Relaxed structures from a DFT study of an N dangling bond (backed by three Ga) near the interface of Si3N4 on the polar faces of GaN

They can include metastable forms and reference structures, such as a clean host or a free molecule. Learned potentials proposed many of the starting structures, and made any amorphous part.

A reaction's end (Ga75H22N146Si50, charge +1), relaxed in r2SCAN:
293
Lattice="11.4786 0 0 -0.4415 11.4701 0 -0.2932 -0.2245 23.9293" pbc="T T T"
H 7.168 10.324 0.002
N 10.168 1.236 0.432
N 0.039 6.624 0.538
N 9.185 4.405 0.689
N 1.688 0.421 0.832
N 7.001 1.954 0.78
N 3.841 2.709 0.838
N 0.768 3.565 0.836
N 6.138 4.973 0.767
N 2.165 8.854 0.839
N 10.549 9.633 0.772
N 4.305 11.086 0.778
N 3.062 5.771 0.853
N 8.312 7.336 0.928
N 5.263 8.071 0.886
N 7.427 10.388 0.977
Ga 8.739 2.497 1.261
Ga 9.239 10.988 1.315
Ga 0.415 1.678 1.361
Ga 5.696 3.16 1.409
Ga 10.956 4.865 1.428
Ga 4.753 6.252 1.421
Ga 1.795 7.023 1.371
Ga 10.158 7.821 1.357
Ga 0.862 10.185 1.432
Ga 6.532 0.269 1.455
Ga 3.372 0.9 1.46
Ga 2.591 4.084 1.471
Ga 7.844 5.537 1.493
Ga 3.919 9.333 1.496
Ga 6.993 8.602 1.552
N 0.361 1.738 3.333
N 8.8 2.501 3.267
N 10.97 4.83 3.341
N 1.696 7.086 3.35
N 10.11 7.846 3.302
N 9.224 10.933 3.28
N 6.538 0.191 3.396
N 3.477 0.944 3.404
N 5.66 3.253 3.364
N 2.575 3.999 3.407
N 7.878 5.541 3.397
N 4.818 6.311 3.384
N 7.008 8.607 3.449
N 3.915 9.36 3.41
N 0.822 10.122 3.381
Ga 1.687 0.454 4.004
Ga 10.097 1.234 3.993
Ga 7.016 1.991 3.968
Ga 3.906 2.73 4.032
Ga 0.808 3.506 4.004
Ga 9.217 4.26 3.995
Ga 6.1 5.021 4.03
Ga 3.027 5.803 3.992
Ga -0.046 6.598 4.022
Ga 8.354 7.331 4.022
Ga 2.13 8.855 4.033
Ga 10.533 9.645 3.983
Ga 7.459 10.421 4.006
Ga 5.234 8.078 4.06
Ga 4.346 11.153 4.06
N 7.011 1.984 5.931
N 9.219 4.271 5.937
N 3.024 5.803 5.949
N 10.53 9.646 5.934
N 1.691 0.457 5.966
N 10.096 1.22 5.951
N 3.905 2.74 5.978
N 0.812 3.508 5.954
N 6.116 5.029 5.965
N -0.064 6.582 5.962
N 8.347 7.343 5.956
N 5.231 8.093 5.988
N 2.134 8.873 5.974
N 7.458 10.411 5.952
N 4.346 11.157 5.998
Ga 6.563 0.205 6.601
Ga 3.45 0.964 6.628
Ga 0.382 1.73 6.631
Ga 8.766 2.488 6.591
Ga 5.676 3.24 6.598
Ga 2.58 4.021 6.605
Ga 10.984 4.787 6.597
Ga 7.887 5.55 6.567
Ga 4.787 6.298 6.605
Ga 1.715 7.083 6.6
Ga 10.106 7.876 6.606
Ga 7.007 8.623 6.58
Ga 3.899 9.369 6.616
Ga 0.812 10.15 6.626
Ga 9.218 10.909 6.613
N 8.762 2.495 8.539
N 5.67 3.235 8.545
N 10.995 4.79 8.544
N 7.883 5.565 8.501
N 4.79 6.288 8.547
N 1.719 7.088 8.537
N 6.999 8.627 8.519
N 6.551 0.193 8.559
N 3.448 0.967 8.579
N 0.391 1.727 8.599
N 2.58 4.018 8.56
N 10.112 7.905 8.551
N 3.895 9.356 8.552
N 0.819 10.149 8.594
N 9.217 10.909 8.569
Ga 9.207 4.3 9.13
Ga -0.052 6.601 9.142
Ga 8.337 7.354 9.123
Ga 5.237 8.082 9.143
Ga 10.089 1.227 9.199
Ga 6.996 1.978 9.191
Ga 3.9 2.75 9.22
Ga 0.835 3.514 9.245
Ga 6.131 5.017 9.158
Ga 3.015 5.8 9.201
Ga 2.136 8.859 9.225
Ga 7.447 10.396 9.189
Ga 4.321 11.141 9.177
Ga 1.71 0.444 9.288
Ga 10.548 9.68 9.286
N 8.346 7.379 11.037
N 10.066 1.244 11.138
N 9.199 4.341 11.053
N 6.143 4.986 11.107
N 3.006 5.802 11.145
N -0.058 6.636 11.06
N 5.247 8.048 11.077
N 4.279 11.094 11.112
N 6.995 1.96 11.157
N 3.898 2.759 11.174
N 0.829 3.528 11.241
N 2.147 8.833 11.18
N 7.433 10.394 11.155
N 1.722 0.432 11.274
N 10.556 9.745 11.317
Ga 6.479 0.153 11.712
Ga 8.775 2.565 11.698
Ga 10.961 4.869 11.653
Ga 7.872 5.624 11.714
Ga 4.798 6.252 11.702
Ga 10.093 7.9 11.731
Ga 7 8.589 11.703
Ga 3.933 9.283 11.749
Ga 5.671 3.22 11.774
Ga 1.677 7.051 11.816
Ga 3.497 0.967 11.861
Ga 0.352 1.714 11.857
Ga 2.604 4.053 11.922
Ga 9.129 11.001 11.867
Ga 0.93 10.105 12.007
H 0.202 1.525 13.395
N 6.099 -0.022 13.542
H 3.809 1.133 13.45
N 8.942 2.951 13.551
N 10.792 5.2 13.587
N 8.08 5.777 13.631
N 5.011 6.099 13.599
N 9.997 7.822 13.63
N 6.982 8.284 13.595
N 1.402 7.124 13.74
N 4.058 8.678 13.744
N 2.95 4.27 13.798
N 9.021 -0.007 13.932
N 5.578 3.133 13.861
H -0.016 4.537 14.003
N 1.568 9.814 13.958
H 6.55 3.378 14.088
Si 9.147 4.572 14.079
Si 8.4 7.419 14.143
H 4.264 9.617 14.12
Si 5.494 7.607 14.189
Si 4.558 4.644 14.35
Si -0.219 6.837 14.26
H 0.439 2.661 14.449
Si 2.383 8.334 14.477
H 9.319 10.964 14.478
Si 5.578 1.317 14.554
Si 6.955 11.169 14.613
Si 8.824 1.712 14.708
N 0.548 3.394 15.156
Si 0.892 10.597 15.247
N 7.242 1.367 15.271
Si 2.173 3.899 15.262
N 1.516 0.804 15.502
N 9.199 4.33 15.749
N 10.666 10.642 15.675
N 3.365 2.732 15.849
N 4.647 0.446 15.9
N 10.085 1.835 15.913
N 5.69 7.641 15.905
N 8.467 7.856 15.854
N 6.587 10.17 15.928
N -0.388 6.789 16.015
N 4.712 4.826 16.085
Si 10.607 3.458 16.171
N 2.8 8.04 16.171
Si -0.108 0.806 16.271
Si 3.016 1.169 16.276
H 9.045 5.126 16.352
N 1.955 5.25 16.395
Si 7.034 8.583 16.429
Si 9.804 7.585 16.889
Si 4.371 7.923 16.896
N 1.287 10.03 16.896
Si 5.263 10.858 16.908
Si 4.539 3.334 16.975
H 6.414 2.044 17.05
Si 0.504 5.75 17.143
Si 3.451 5.387 17.195
Si -0.365 10.199 17.291
N 4.249 9.57 17.536
N 11.069 4.211 17.613
Si 2.509 9.166 17.596
N 5.696 2.35 17.714
H 6.793 6.052 17.844
N 2.588 1.345 17.927
N 10.302 8.917 17.939
N -0.152 0.314 18.002
N 9.39 6.442 18.091
N 4.065 6.691 18.101
N 7.087 8.76 18.149
N 6.853 0.111 18.173
N 3.501 3.998 18.198
H 2.034 0.608 18.335
H 8.756 2.137 18.614
N 0.609 6.747 18.584
Si 7.921 5.984 18.783
Si 2.668 2.727 18.927
Si 7.379 10.356 18.864
Si 10.062 3.886 19.048
Si 5.913 1.269 19.142
N 9.634 2.206 19.124
N 8.352 4.429 19.34
N 2.105 8.851 19.339
Si 10.361 0.689 19.411
Si 10.574 6.507 19.358
N 8.977 10.672 19.518
Si 10.117 9.303 19.633
Si 6.486 8.128 19.697
Si 4.271 6.263 19.817
Si 1.609 7.266 19.937
N 4.971 -0.078 19.951
N 1.294 3.025 19.961
N 3.808 2.298 20.118
N 10.922 4.979 20.079
N 5.431 4.899 20.17
N 7.484 6.868 20.249
N 2.564 5.855 20.272
N 9.903 7.773 20.314
N 4.888 7.924 20.27
N 6.655 9.744 20.314
N 6.395 2.464 20.367
Si 7.114 4.022 20.435
N 2.137 0.315 20.51
Si 1.124 4.651 20.607
N -0.037 9.885 20.615
Si 1.71 10.061 20.585
Si 3.771 0.741 20.789
Si 4.892 3.364 20.753
Si 4.745 9.725 20.792
N 10.984 0.939 21.135
Si 1.13 1.6 21.052
H -0.391 10.717 21.107
Si 8.707 7.297 21.41
H 0.172 8.237 21.523
N 0.706 7.368 21.562
N 3.126 9.865 21.685
Si 7.187 10.203 21.879
N 8.348 0.318 22.164
N 7.367 4.297 22.173
N 0.774 4.83 22.318
N 8.178 8.77 22.276
N 4.518 3.633 22.414
N 9.537 6.04 22.369
N 5.513 10.163 22.391
N 4.071 0.937 22.467
Si 9.818 1.277 22.5
N 1.675 2.301 22.536
N 10.125 3.044 22.519
H 7.58 0.849 22.604
H 5.507 6.116 22.569
Si -0.145 6.241 22.652
Si 8.964 4.384 22.848
Si 5.788 4.715 22.948
Si 3.427 2.405 23.048
Si 0.39 3.356 23.047
Si 4.026 10.831 22.962
H 8.651 8.859 23.166
H 1.923 8.639 23.746
H 10.397 9.465 23.692
H 7.932 7.092 23.846
H 4.992 7.889 23.795

A reaction's end (Ga75H22N146Si50, charge +1), relaxed in r2SCAN:
293
Lattice="11.4786 0 0 -0.4415 11.4701 0 -0.2932 -0.2245 23.9293" pbc="T T T"
H 7.167 10.324 0.001
N 10.168 1.236 0.431
N 0.039 6.625 0.538
N 9.185 4.405 0.689
N 1.687 0.422 0.832
N 7.001 1.954 0.78
N 3.841 2.709 0.838
N 0.767 3.565 0.836
N 6.138 4.973 0.767
N 2.165 8.854 0.838
N 10.549 9.633 0.772
N 4.305 11.086 0.778
N 3.062 5.771 0.852
N 8.311 7.336 0.928
N 5.263 8.071 0.885
N 7.427 10.388 0.977
Ga 8.738 2.497 1.261
Ga 9.239 10.988 1.314
Ga 0.415 1.678 1.361
Ga 5.696 3.16 1.409
Ga 10.956 4.865 1.427
Ga 4.752 6.252 1.421
Ga 1.795 7.023 1.371
Ga 10.158 7.821 1.357
Ga 0.862 10.185 1.432
Ga 6.532 0.269 1.455
Ga 3.372 0.9 1.459
Ga 2.591 4.084 1.471
Ga 7.844 5.537 1.492
Ga 3.918 9.333 1.495
Ga 6.993 8.602 1.552
N 0.36 1.738 3.333
N 8.8 2.501 3.266
N 10.97 4.83 3.341
N 1.696 7.086 3.349
N 10.109 7.846 3.302
N 9.223 10.933 3.28
N 6.538 0.191 3.396
N 3.476 0.944 3.403
N 5.66 3.253 3.364
N 2.574 3.999 3.407
N 7.878 5.541 3.397
N 4.818 6.311 3.383
N 7.008 8.607 3.449
N 3.914 9.36 3.409
N 0.821 10.122 3.38
Ga 1.687 0.453 4.004
Ga 10.096 1.234 3.993
Ga 7.016 1.991 3.968
Ga 3.905 2.73 4.032
Ga 0.808 3.506 4.003
Ga 9.217 4.26 3.995
Ga 6.1 5.021 4.03
Ga 3.027 5.803 3.992
Ga -0.047 6.598 4.021
Ga 8.354 7.331 4.022
Ga 2.13 8.855 4.032
Ga 10.533 9.645 3.982
Ga 7.459 10.421 4.006
Ga 5.233 8.078 4.059
Ga 4.346 11.153 4.059
N 7.011 1.984 5.93
N 9.219 4.27 5.937
N 3.024 5.803 5.949
N 10.53 9.645 5.934
N 1.69 0.457 5.966
N 10.096 1.22 5.951
N 3.905 2.74 5.977
N 0.812 3.508 5.954
N 6.116 5.029 5.964
N -0.064 6.581 5.961
N 8.347 7.343 5.955
N 5.231 8.093 5.988
N 2.133 8.873 5.973
N 7.458 10.411 5.952
N 4.346 11.157 5.997
Ga 6.563 0.205 6.601
Ga 3.45 0.964 6.627
Ga 0.381 1.73 6.63
Ga 8.766 2.488 6.591
Ga 5.676 3.24 6.598
Ga 2.58 4.021 6.605
Ga 10.983 4.787 6.596
Ga 7.886 5.55 6.567
Ga 4.786 6.298 6.604
Ga 1.714 7.083 6.599
Ga 10.105 7.876 6.606
Ga 7.007 8.623 6.58
Ga 3.899 9.369 6.616
Ga 0.812 10.149 6.626
Ga 9.218 10.909 6.613
N 8.761 2.495 8.539
N 5.669 3.235 8.545
N 10.995 4.79 8.544
N 7.883 5.565 8.5
N 4.79 6.288 8.547
N 1.719 7.088 8.537
N 6.999 8.627 8.519
N 6.55 0.193 8.559
N 3.448 0.966 8.578
N 0.391 1.727 8.599
N 2.579 4.018 8.559
N 10.111 7.904 8.551
N 3.894 9.356 8.551
N 0.819 10.149 8.593
N 9.217 10.909 8.569
Ga 9.207 4.3 9.13
Ga -0.052 6.601 9.141
Ga 8.336 7.354 9.123
Ga 5.237 8.082 9.142
Ga 10.088 1.227 9.199
Ga 6.995 1.977 9.191
Ga 3.9 2.75 9.219
Ga 0.835 3.514 9.245
Ga 6.131 5.017 9.158
Ga 3.015 5.8 9.2
Ga 2.136 8.859 9.224
Ga 7.446 10.396 9.188
Ga 4.321 11.141 9.177
Ga 1.71 0.443 9.288
Ga 10.548 9.68 9.285
N 8.346 7.378 11.036
N 10.066 1.244 11.138
N 9.199 4.341 11.053
N 6.143 4.986 11.107
N 3.006 5.802 11.144
N -0.059 6.636 11.059
N 5.247 8.048 11.077
N 4.278 11.094 11.112
N 6.995 1.96 11.157
N 3.898 2.758 11.173
N 0.828 3.528 11.241
N 2.147 8.833 11.18
N 7.432 10.394 11.155
N 1.722 0.431 11.273
N 10.556 9.744 11.316
Ga 6.479 0.153 11.712
Ga 8.775 2.565 11.698
Ga 10.961 4.868 11.652
Ga 7.872 5.624 11.713
Ga 4.798 6.251 11.702
Ga 10.093 7.899 11.73
Ga 6.999 8.588 11.702
Ga 3.933 9.283 11.749
Ga 5.671 3.219 11.774
Ga 1.677 7.051 11.815
Ga 3.497 0.967 11.862
Ga 0.352 1.714 11.856
Ga 2.604 4.053 11.922
Ga 9.128 11.001 11.866
Ga 0.93 10.105 12.007
H 0.205 1.525 13.394
N 6.099 -0.021 13.542
H 3.804 1.132 13.45
N 8.943 2.951 13.551
N 10.792 5.2 13.586
N 8.08 5.777 13.631
N 5.011 6.099 13.599
N 9.997 7.822 13.629
N 6.982 8.283 13.594
N 1.402 7.124 13.74
N 4.057 8.677 13.743
N 2.95 4.27 13.798
N 9.022 -0.007 13.932
N 5.578 3.133 13.861
H -0.015 4.537 14.002
N 1.568 9.814 13.957
H 6.55 3.378 14.088
Si 9.147 4.572 14.079
Si 8.4 7.419 14.142
H 4.264 9.617 14.12
Si 5.494 7.606 14.189
Si 4.558 4.644 14.35
Si -0.219 6.837 14.259
H 0.439 2.662 14.448
Si 2.383 8.334 14.476
H 9.32 10.964 14.478
Si 5.579 1.317 14.554
Si 6.956 11.17 14.613
Si 8.825 1.712 14.708
N 0.548 3.395 15.156
Si 0.893 10.596 15.246
N 7.243 1.367 15.271
Si 2.173 3.899 15.262
N 1.516 0.804 15.502
N 9.199 4.33 15.748
N 10.667 10.642 15.675
N 3.365 2.732 15.849
N 4.647 0.446 15.9
N 10.086 1.835 15.913
N 5.69 7.641 15.904
N 8.467 7.857 15.854
N 6.588 10.17 15.927
N -0.388 6.789 16.014
N 4.713 4.826 16.084
Si 10.607 3.459 16.171
N 2.8 8.04 16.171
Si -0.108 0.806 16.271
Si 3.016 1.169 16.276
H 9.046 5.126 16.352
N 1.955 5.25 16.395
Si 7.034 8.583 16.429
Si 9.804 7.585 16.889
Si 4.371 7.923 16.896
N 1.287 10.03 16.895
Si 5.264 10.858 16.908
Si 4.539 3.334 16.975
H 6.415 2.045 17.051
Si 0.504 5.751 17.143
Si 3.451 5.387 17.194
Si -0.364 10.199 17.291
N 4.249 9.57 17.535
N 11.069 4.211 17.613
Si 2.51 9.167 17.595
N 5.696 2.35 17.714
H 6.793 6.052 17.843
N 2.589 1.345 17.926
N 10.302 8.917 17.939
N -0.151 0.314 18.002
N 9.39 6.442 18.09
N 4.065 6.692 18.1
N 7.087 8.76 18.148
N 6.853 0.111 18.172
N 3.5 3.998 18.198
H 2.035 0.607 18.335
H 8.757 2.137 18.613
N 0.609 6.747 18.584
Si 7.921 5.984 18.783
Si 2.668 2.728 18.927
Si 7.379 10.356 18.864
Si 10.063 3.886 19.047
Si 5.913 1.269 19.141
N 9.635 2.206 19.124
N 8.352 4.43 19.34
N 2.105 8.851 19.339
Si 10.361 0.689 19.411
Si 10.574 6.508 19.358
N 8.977 10.672 19.517
Si 10.117 9.303 19.633
Si 6.485 8.128 19.696
Si 4.271 6.264 19.817
Si 1.609 7.266 19.936
N 4.971 -0.078 19.95
N 1.294 3.026 19.961
N 3.808 2.299 20.118
N 10.923 4.98 20.079
N 5.431 4.899 20.169
N 7.484 6.868 20.249
N 2.563 5.856 20.272
N 9.903 7.773 20.314
N 4.888 7.924 20.27
N 6.655 9.744 20.313
N 6.395 2.464 20.367
Si 7.114 4.023 20.434
N 2.137 0.315 20.509
Si 1.124 4.651 20.607
N -0.037 9.885 20.615
Si 1.71 10.061 20.585
Si 3.771 0.741 20.788
Si 4.892 3.365 20.753
Si 4.744 9.725 20.791
N 10.984 0.939 21.135
Si 1.13 1.6 21.052
H -0.391 10.717 21.108
Si 8.707 7.297 21.409
H 0.173 8.238 21.523
N 0.706 7.369 21.562
N 3.126 9.865 21.685
Si 7.187 10.203 21.879
N 8.348 0.318 22.163
N 7.367 4.297 22.173
N 0.774 4.831 22.318
N 8.178 8.77 22.276
N 4.518 3.633 22.413
N 9.537 6.04 22.369
N 5.513 10.163 22.391
N 4.071 0.938 22.467
Si 9.818 1.277 22.5
N 1.675 2.301 22.536
N 10.125 3.044 22.519
H 7.58 0.848 22.604
H 5.506 6.116 22.57
Si -0.145 6.241 22.652
Si 8.964 4.384 22.848
Si 5.788 4.715 22.948
Si 3.427 2.405 23.047
Si 0.39 3.356 23.047
Si 4.026 10.831 22.961
H 8.65 8.858 23.166
H 1.923 8.639 23.745
H 10.396 9.465 23.692
H 7.932 7.093 23.846
H 4.992 7.889 23.794

A reaction's end (Ga75H22N146Si50, charge +1), relaxed in HSE06:
293
Lattice="11.4786 0 0 -0.4415 11.4701 0 -0.2932 -0.2245 23.9293" pbc="T T T"
H 7.245 10.299 0.011
N 10.177 1.227 0.437
N 0.036 6.632 0.529
N 9.187 4.407 0.675
N 6.136 4.985 0.75
N 6.996 1.966 0.8
N 3.839 2.716 0.826
N 0.762 3.571 0.826
N 2.174 8.864 0.816
N 10.545 9.642 0.771
N 4.304 11.089 0.768
N 1.691 0.447 0.857
N 3.062 5.78 0.865
N 8.309 7.361 0.915
N 5.27 8.08 0.886
N 7.421 10.401 0.998
Ga 8.734 2.511 1.247
Ga 10.134 7.835 1.34
Ga 9.226 10.972 1.314
Ga 6.546 0.273 1.445
Ga 0.34 1.747 1.397
Ga 5.705 3.185 1.401
Ga 10.949 4.89 1.407
Ga 7.849 5.566 1.448
Ga 4.759 6.263 1.409
Ga 1.785 7.025 1.358
Ga 0.83 10.117 1.411
Ga 3.461 0.927 1.482
Ga 2.587 4.095 1.46
Ga 3.93 9.333 1.488
Ga 7.003 8.614 1.555
N 0.368 1.734 3.327
N 8.805 2.506 3.26
N 10.972 4.833 3.326
N 1.694 7.098 3.339
N 10.113 7.852 3.3
N 0.823 10.145 3.338
N 9.224 10.941 3.288
N 6.534 0.198 3.392
N 3.466 0.946 3.394
N 5.656 3.261 3.358
N 2.572 4.003 3.397
N 7.88 5.552 3.367
N 4.819 6.318 3.375
N 3.913 9.367 3.402
N 7.006 8.614 3.455
Ga 1.687 0.456 4.022
Ga 10.087 1.236 3.995
Ga 7.016 1.999 3.956
Ga 3.906 2.746 4.03
Ga 0.808 3.521 4
Ga 9.214 4.272 3.978
Ga 6.107 5.033 4.016
Ga 3.029 5.812 3.978
Ga -0.049 6.604 4.013
Ga 8.355 7.336 4.013
Ga 2.131 8.862 4.02
Ga 10.528 9.649 3.974
Ga 7.457 10.427 4.007
Ga 5.235 8.082 4.056
Ga 4.353 11.153 4.059
N 10.099 1.224 5.947
N 7.011 1.988 5.921
N 0.812 3.509 5.945
N 9.219 4.275 5.924
N 3.024 5.806 5.937
N 8.347 7.345 5.949
N 10.536 9.649 5.924
N 1.691 0.458 5.964
N 3.905 2.741 5.969
N 6.118 5.033 5.953
N -0.062 6.583 5.953
N 5.229 8.097 5.984
N 2.131 8.879 5.959
N 7.458 10.415 5.952
N 4.345 11.161 5.991
Ga 6.565 0.21 6.599
Ga 3.454 0.967 6.629
Ga 0.38 1.735 6.63
Ga 8.766 2.495 6.584
Ga 5.679 3.245 6.59
Ga 2.58 4.026 6.599
Ga 10.981 4.79 6.589
Ga 7.888 5.554 6.562
Ga 4.787 6.3 6.598
Ga 1.715 7.085 6.591
Ga 10.106 7.877 6.599
Ga 7.007 8.624 6.576
Ga 3.898 9.371 6.612
Ga 0.811 10.148 6.628
Ga 9.219 10.911 6.609
N 8.762 2.495 8.531
N 5.67 3.236 8.536
N 10.996 4.79 8.535
N 7.884 5.564 8.494
N 4.792 6.287 8.539
N 1.721 7.088 8.528
N 10.113 7.904 8.543
N 7 8.626 8.515
N 3.895 9.355 8.545
N 6.552 0.193 8.554
N 3.45 0.965 8.574
N 0.392 1.727 8.592
N 2.581 4.018 8.55
N 0.819 10.147 8.588
N 9.219 10.908 8.564
Ga 9.209 4.299 9.126
Ga -0.051 6.6 9.136
Ga 8.338 7.353 9.119
Ga 5.238 8.08 9.139
Ga 10.088 1.226 9.194
Ga 6.996 1.978 9.186
Ga 3.902 2.751 9.216
Ga 0.838 3.515 9.24
Ga 6.132 5.016 9.155
Ga 3.017 5.799 9.197
Ga 2.138 8.857 9.221
Ga 7.447 10.395 9.188
Ga 4.324 11.138 9.177
Ga 1.71 0.441 9.283
Ga 10.548 9.677 9.285
N 9.203 4.336 11.047
N 8.348 7.373 11.032
N 10.067 1.24 11.13
N 6.146 4.979 11.103
N 3.009 5.8 11.14
N -0.057 6.631 11.054
N 5.25 8.041 11.073
N 4.284 11.087 11.11
N 6.996 1.958 11.15
N 3.9 2.754 11.167
N 0.833 3.527 11.231
N 2.149 8.829 11.174
N 7.433 10.391 11.154
N 1.721 0.424 11.257
N 10.556 9.738 11.313
Ga 10.964 4.864 11.649
Ga 6.481 0.154 11.714
Ga 8.777 2.561 11.695
Ga 7.876 5.618 11.712
Ga 4.802 6.245 11.704
Ga 10.094 7.892 11.73
Ga 7.002 8.581 11.702
Ga 3.935 9.275 11.746
Ga 0.357 1.71 11.842
Ga 5.671 3.213 11.772
Ga 1.678 7.048 11.813
Ga 3.494 0.959 11.857
Ga 2.609 4.05 11.92
Ga 9.131 10.998 11.862
Ga 0.933 10.101 12.004
H 3.75 1.11 13.441
H 0.217 1.517 13.385
N 6.112 0.004 13.548
N 8.949 2.944 13.546
N 10.802 5.189 13.582
N 8.089 5.765 13.626
N 5.02 6.084 13.599
N 9.997 7.806 13.626
N 6.985 8.267 13.591
N 1.401 7.123 13.735
N 4.061 8.666 13.738
N 2.954 4.268 13.798
N 9.03 -0.007 13.933
N 5.581 3.121 13.868
H -0.011 4.526 14.003
N 1.571 9.807 13.954
H 6.551 3.374 14.087
Si 9.159 4.564 14.074
Si 8.403 7.404 14.144
H 4.268 9.599 14.122
Si 5.498 7.594 14.189
Si -0.217 6.826 14.258
Si 4.557 4.634 14.356
H 0.459 2.649 14.46
Si 2.385 8.329 14.475
H 9.326 10.968 14.482
Si 5.612 1.329 14.579
Si 6.965 11.174 14.618
Si 8.844 1.71 14.71
N 0.562 3.39 15.155
Si 0.904 10.59 15.248
N 7.265 1.367 15.285
Si 2.183 3.901 15.268
N 1.531 0.796 15.508
N 9.213 4.317 15.74
N 10.68 10.641 15.67
N 3.373 2.734 15.848
N 4.665 0.459 15.9
N 10.108 1.83 15.905
N 5.696 7.637 15.9
N 8.47 7.845 15.852
N 6.594 10.166 15.922
N -0.387 6.775 16.009
N 4.707 4.822 16.089
Si 10.621 3.453 16.166
N 2.809 8.034 16.166
Si -0.091 0.798 16.272
Si 3.03 1.171 16.276
H 9.05 5.104 16.352
N 1.954 5.243 16.403
Si 7.04 8.578 16.429
Si 9.808 7.571 16.888
Si 4.382 7.92 16.894
N 1.293 10.02 16.89
Si 5.276 10.856 16.908
Si 4.539 3.331 16.98
H 6.412 2.034 17.058
Si 0.496 5.741 17.146
Si 3.449 5.384 17.2
Si -0.359 10.188 17.288
N 4.251 9.569 17.52
N 11.072 4.204 17.61
Si 2.517 9.156 17.585
N 5.691 2.342 17.717
H 6.809 6.045 17.843
N 2.598 1.346 17.926
N 10.307 8.904 17.928
N -0.139 0.304 17.997
N 9.403 6.423 18.085
N 4.066 6.691 18.098
N 7.087 8.757 18.146
N 6.85 0.108 18.169
N 3.508 3.995 18.206
H 2.035 0.611 18.323
N 0.607 6.737 18.582
H 8.752 2.136 18.651
Si 7.934 5.986 18.792
Si 2.681 2.721 18.933
Si 7.372 10.349 18.867
Si 10.065 3.883 19.043
Si 5.916 1.266 19.143
N 9.651 2.2 19.118
N 8.36 4.421 19.336
N 2.118 8.836 19.324
Si 10.364 0.673 19.4
Si 10.571 6.504 19.366
N 8.981 10.662 19.492
Si 10.113 9.286 19.625
Si 6.507 8.115 19.707
Si 4.279 6.271 19.814
Si 1.608 7.256 19.924
N 4.986 -0.072 19.955
N 1.308 3.025 19.968
N 3.805 2.288 20.136
N 10.934 4.97 20.074
N 5.431 4.899 20.177
N 7.503 6.853 20.245
N 2.567 5.852 20.265
N 9.905 7.765 20.312
N 4.9 7.919 20.265
N 6.645 9.745 20.31
N 6.397 2.474 20.358
Si 7.112 4.04 20.427
N 2.139 0.308 20.504
Si 1.131 4.656 20.599
N -0.021 9.879 20.578
Si 1.724 10.05 20.557
Si 4.899 3.358 20.745
Si 3.774 0.721 20.792
Si 4.792 9.73 20.788
Si 1.129 1.597 21.028
N 10.992 0.927 21.129
H -0.379 10.7 21.078
N 0.704 7.353 21.544
Si 8.698 7.367 21.458
H 0.152 8.208 21.491
N 3.146 9.881 21.663
Si 7.274 10.082 21.902
N 8.374 0.274 22.15
N 7.364 4.297 22.167
N 0.783 4.814 22.315
N 8.215 8.738 22.319
N 4.522 3.627 22.408
N 9.551 6.019 22.356
N 5.542 10.138 22.396
H 7.567 0.817 22.474
N 4.054 0.922 22.479
Si 9.805 1.257 22.478
N 10.117 3.026 22.518
N 1.655 2.25 22.555
H 5.487 6.118 22.554
Si -0.161 6.224 22.628
Si 8.968 4.396 22.827
Si 5.79 4.722 22.925
Si 4.069 10.817 22.94
Si 3.44 2.407 23.03
Si 0.369 3.343 23.028
H 1.936 8.626 23.725
H 10.166 9.389 23.682
H 1.444 0.309 23.773
H 7.964 7.299 23.835
H 5.018 7.908 23.797
